Relaxed structures from a DFT study of Al on N's site in a stack of monoclinic HfO2(001) between TiN(111) electrodes

They can include metastable forms and reference structures, such as a clean host or a free molecule. Learned potentials proposed many of the starting structures, and made any amorphous part.

A periodic cell (AlHf72N59O144Ti80, net moment 1.9 μB), relaxed in r2SCAN:
356
Lattice="15.3412 0 0 0 10.3626 0 -0.6477 1.15 25.4566" pbc="T T T"
Ti 4.853 2.691 0.048
Ti 14.065 2.766 -0.002
Ti 4.83 7.952 0.01
Ti 9.393 0.074 0.129
Ti 0.253 0.206 0.079
Ti 6.414 0.162 0.069
Ti 1.713 2.715 0.109
Ti 7.912 2.75 0.081
Ti 9.38 5.313 0.101
Ti 0.208 5.393 0.105
Ti 1.708 7.921 0.118
Ti 7.861 7.926 0.058
N 1.827 0.987 1.132
N 4.824 0.993 1.148
N 10.999 0.997 1.125
N 14.045 1.028 1.135
N 0.228 3.598 1.148
N 3.305 3.586 1.133
N 6.364 3.615 1.133
N 12.521 3.622 1.119
N 1.803 6.167 1.107
N 4.82 6.18 1.117
N 10.992 6.18 1.097
N 14.007 6.218 1.132
N 0.204 8.79 1.14
N 3.302 8.765 1.146
N 12.497 8.808 1.096
N 7.905 1.01 1.217
N 9.466 3.58 1.161
N 7.903 6.189 1.169
N 9.439 8.727 1.168
N 6.378 8.756 1.164
Ti 3.306 1.829 2.323
Ti 12.52 1.842 2.283
Ti 4.835 4.448 2.292
Ti 14.028 4.449 2.313
Ti 11.012 4.462 2.318
Ti 3.298 7.022 2.309
Ti 6.379 7.016 2.35
Ti 12.517 7.036 2.275
Ti 9.447 7.058 2.342
Ti 1.8 9.639 2.333
Ti 4.841 9.63 2.326
Ti 10.99 9.637 2.334
Ti 14.021 9.62 2.312
Ti 0.248 1.857 2.375
Ti 6.386 1.879 2.368
Ti 9.419 1.886 2.36
Ti 1.774 4.476 2.351
Ti 7.88 4.46 2.354
Ti 0.221 7.066 2.385
Ti 7.907 9.625 2.377
N 1.774 2.711 3.592
N 4.828 2.725 3.576
N 7.903 2.736 3.601
N 10.981 2.73 3.57
N 14.037 2.728 3.564
N 0.229 5.324 3.599
N 3.3 5.311 3.578
N 6.358 5.311 3.579
N 9.438 5.311 3.591
N 12.483 5.321 3.552
N 1.768 7.89 3.589
N 4.83 7.895 3.571
N 7.895 7.896 3.595
N 10.973 7.904 3.575
N 14.016 7.909 3.561
N 0.241 10.501 3.568
N 3.302 10.487 3.582
N 6.363 10.497 3.584
N 9.449 10.498 3.592
N 12.502 10.501 3.564
Ti 13.987 6.124 4.684
Ti 0.265 8.831 4.74
Ti 1.751 0.977 4.848
Ti 4.823 0.975 4.809
Ti 7.888 1.014 4.813
Ti 10.97 1.013 4.836
Ti 14.048 1.01 4.797
Ti 0.25 3.612 4.826
Ti 3.289 3.57 4.806
Ti 6.37 3.585 4.822
Ti 9.431 3.587 4.849
Ti 12.506 3.563 4.811
Ti 1.816 6.136 4.807
Ti 4.806 6.155 4.806
Ti 7.895 6.195 4.821
Ti 10.948 6.192 4.836
Ti 3.263 8.74 4.822
Ti 6.363 8.768 4.824
Ti 9.406 8.773 4.832
Ti 12.469 8.755 4.783
N 0.247 1.801 6.022
N 3.311 1.84 6.022
N 6.361 1.842 6.004
N 9.447 1.869 5.998
N 12.468 1.864 6.045
N 1.75 4.416 6.038
N 7.877 4.442 6.045
N 10.944 4.438 6.008
N 14.095 4.412 5.984
N 4.804 4.477 5.996
N 3.306 7.021 6.022
N 6.356 7.009 6.004
N 9.408 7.022 5.983
N 1.812 9.599 6.039
N 7.866 9.623 6.034
N 14.053 9.601 5.979
N 4.823 9.652 5.984
N 10.966 9.671 6.011
N 12.518 7.101 6.205
Al 14.299 7.849 6.814
Ti 12.541 5.201 6.992
Ti 14.07 2.625 7.088
Ti 1.764 2.68 7.144
Ti 4.871 2.766 7.061
Ti 6.357 5.267 7.133
Ti 9.392 5.328 7.126
Ti 4.868 7.934 7.054
Ti 6.376 10.463 7.126
Ti 12.606 10.463 7.061
Ti 9.378 10.551 7.108
Ti 7.889 2.66 7.198
Ti 3.282 5.29 7.168
Ti 7.867 7.848 7.203
Ti 1.782 7.859 7.212
Ti 10.751 8.035 7.179
Ti 0.274 10.372 7.159
Ti 3.367 10.476 7.168
Ti 10.979 2.777 7.258
Ti 0.159 5.179 7.274
O 3.308 3.447 8.393
O 3.38 8.651 8.376
O 7.899 0.871 8.539
O 13.88 0.953 8.489
O 0.413 3.503 8.541
O 6.2 3.484 8.495
Ti 12.566 7.196 8.519
O 6.246 8.702 8.466
O 7.882 6.045 8.553
O 13.807 5.581 8.675
O 0.735 8.897 8.714
O 11.195 2.834 9.265
O 11.131 8.165 9.39
Hf 4.282 6.982 9.642
Hf 15.087 7.305 9.6
Hf 4.312 1.837 9.653
Hf 9.51 1.863 9.68
Hf 9.472 7.042 9.697
Hf 12.292 4.425 9.844
Hf 2.146 4.553 9.844
Hf 15.012 2.047 9.855
Hf 7.285 4.488 9.938
Hf 2.257 9.736 9.87
Hf 7.298 9.688 9.949
Hf 12.368 9.791 9.971
O 5.639 0.507 10.315
O 5.609 5.667 10.311
O 10.642 5.531 10.351
O 0.562 5.646 10.445
O 10.668 10.759 10.414
O 0.658 0.483 10.511
O 13.877 8.589 10.841
O 8.754 3.334 10.946
O 13.804 3.372 10.85
O 3.567 3.363 10.97
O 3.623 8.519 10.972
O 8.768 8.515 10.967
O 3.247 0.779 11.214
O 8.308 0.762 11.235
O 13.535 0.835 11.222
O 3.183 5.932 11.181
O 8.293 5.946 11.23
O 13.402 5.988 11.239
O 1.021 3.262 11.383
O 1.108 8.529 11.491
O 6.32 3.545 11.603
O 6.343 8.741 11.609
O 11.512 3.672 11.855
O 11.582 8.924 11.88
Hf 4.747 4.798 12.137
Hf 14.906 4.845 12.098
Hf 9.884 4.824 12.2
Hf 4.769 9.985 12.157
Hf 9.882 10.007 12.22
Hf 14.995 9.959 12.152
Hf 2.447 2.245 12.545
Hf 7.605 2.244 12.577
Hf 12.721 2.253 12.584
Hf 2.454 7.416 12.559
Hf 7.601 7.42 12.587
Hf 12.733 7.427 12.568
O 5.981 6.203 12.945
O 11.039 6.319 12.923
O 0.923 0.934 13.027
O 5.998 1.016 12.958
O 11.063 1.113 12.955
O 0.897 6.116 12.996
O 4.049 3.331 13.521
O 14.295 3.326 13.503
O 4.051 8.519 13.532
O 14.31 8.489 13.529
O 9.171 3.333 13.566
O 9.174 8.514 13.58
O 3.615 0.694 13.8
O 8.716 0.691 13.821
O 13.852 0.658 13.826
O 3.613 5.869 13.792
O 8.712 5.874 13.822
O 13.839 5.85 13.824
O 6.778 3.021 14.348
O 1.642 3.053 14.292
O 1.656 8.209 14.323
O 6.778 8.197 14.357
O 11.995 2.895 14.501
O 11.996 8.068 14.507
Hf 0.041 1.773 14.775
Hf 5.156 1.791 14.77
Hf 10.283 1.788 14.803
Hf 0.039 6.952 14.778
Hf 5.153 6.971 14.771
Hf 10.285 6.971 14.8
Hf 2.92 4.394 15.181
Hf 8.044 4.392 15.201
Hf 13.175 4.381 15.215
Hf 2.922 9.578 15.19
Hf 8.045 9.571 15.211
Hf 13.173 9.556 15.221
O 11.457 5.468 15.514
O 11.462 10.651 15.52
O 1.296 5.59 15.59
O 6.394 5.578 15.571
O 1.292 10.768 15.594
O 6.396 10.754 15.573
O 4.479 3.275 16.139
O 4.481 8.453 16.146
O 9.607 3.276 16.176
O 14.733 3.268 16.157
O 14.738 8.446 16.176
O 9.613 8.453 16.189
O 9.138 0.742 16.413
O 14.265 0.745 16.439
O 4.031 5.919 16.428
O 9.138 5.925 16.429
O 14.261 5.929 16.442
O 4.033 11.101 16.419
O 2.131 3.636 17.001
O 7.225 3.612 16.994
O 2.14 8.825 17.024
O 7.239 8.795 17.016
O 12.432 3.728 17.129
O 12.434 8.909 17.135
Hf 0.485 4.823 17.412
Hf 5.587 4.802 17.397
Hf 10.708 4.811 17.404
Hf 0.48 9.999 17.42
Hf 5.583 9.979 17.395
Hf 10.702 9.981 17.398
Hf 3.347 2.218 17.811
Hf 8.471 2.219 17.812
Hf 13.612 2.223 17.837
Hf 3.347 7.396 17.826
Hf 8.482 7.397 17.835
Hf 13.607 7.407 17.856
O 11.882 1.133 18.099
O 11.876 6.333 18.109
O 6.841 0.993 18.218
O 1.693 1.062 18.18
O 1.702 6.231 18.201
O 6.842 6.182 18.225
O -0.175 3.341 18.783
O 4.91 3.324 18.763
O 10.029 3.315 18.775
O -0.173 8.521 18.818
O 4.912 8.503 18.771
O 10.034 8.508 18.804
O 9.569 5.845 19.033
O 4.465 11.044 19.033
O 9.55 11.015 19
O 4.469 5.864 19.064
O 14.696 5.864 19.063
O 14.692 11.032 19.066
O 2.561 2.949 19.646
O 7.642 2.98 19.6
O 2.561 8.115 19.672
O 7.66 8.145 19.651
O 12.89 2.823 19.76
O 12.873 8.028 19.787
Hf 11.164 1.725 19.988
Hf 6.034 1.76 20.017
Hf 6.049 6.931 20.038
Hf 11.153 6.927 20.024
Hf 0.901 1.787 20.059
Hf 0.892 6.97 20.08
Hf 3.743 4.384 20.429
Hf 8.92 4.355 20.43
Hf 14.037 4.378 20.448
Hf 3.749 9.569 20.415
Hf 8.902 9.581 20.434
Hf 14.042 9.562 20.485
O 12.328 5.457 20.673
O 12.334 10.618 20.712
O 2.114 5.558 20.818
O 2.125 10.734 20.785
O 7.297 5.58 20.948
O 7.265 10.756 20.955
O 10.555 3.288 21.319
O 0.219 3.23 21.424
O 5.301 3.22 21.37
O 5.327 8.41 21.371
O 10.476 8.457 21.4
O 0.203 8.399 21.491
O 9.959 11.062 21.543
O 9.959 5.872 21.647
O 4.894 11.048 21.644
O 4.923 5.83 21.714
O -0.259 5.86 21.716
O -0.254 11.045 21.696
O 8.105 3.458 22.155
O 2.948 3.663 22.241
O 8.02 8.696 22.282
O 3.003 8.88 22.271
O 13.274 3.838 22.373
O 13.283 9.066 22.511
Hf 6.439 4.58 22.608
Hf 6.346 9.837 22.635
Hf 1.281 4.746 22.717
Hf 11.529 4.764 22.68
Hf 1.322 9.939 22.738
Hf 11.458 9.928 22.697
Hf 14.035 2.031 22.857
Hf 4.029 2.128 22.938
Hf 9.675 2.291 22.936
Hf 14.066 7.25 22.915
Hf 4.106 7.317 22.925
Hf 9.43 7.444 22.934
O 12.093 1.479 23.103
O 12.144 6.625 23.158
O 2.245 1.263 23.328
O 2.471 6.279 23.321
O 5.655 3.106 24.064
O 5.71 8.298 24.085
O -0.144 3.052 24.197
O 7.332 5.613 24.155
O 4.484 10.794 24.249
O 7.228 10.77 24.233
O 10.103 10.915 24.228
O 8.697 2.946 24.532
Ti 11.911 1.301 25.241
Ti 2.63 6.4 25.328
Ti 11.887 6.484 25.261
Ti 2.657 1.197 25.351
Ti 10.362 3.881 25.411
Ti 5.753 6.507 25.447
Ti 10.314 9.09 25.403
Ti 13.405 9.116 25.401
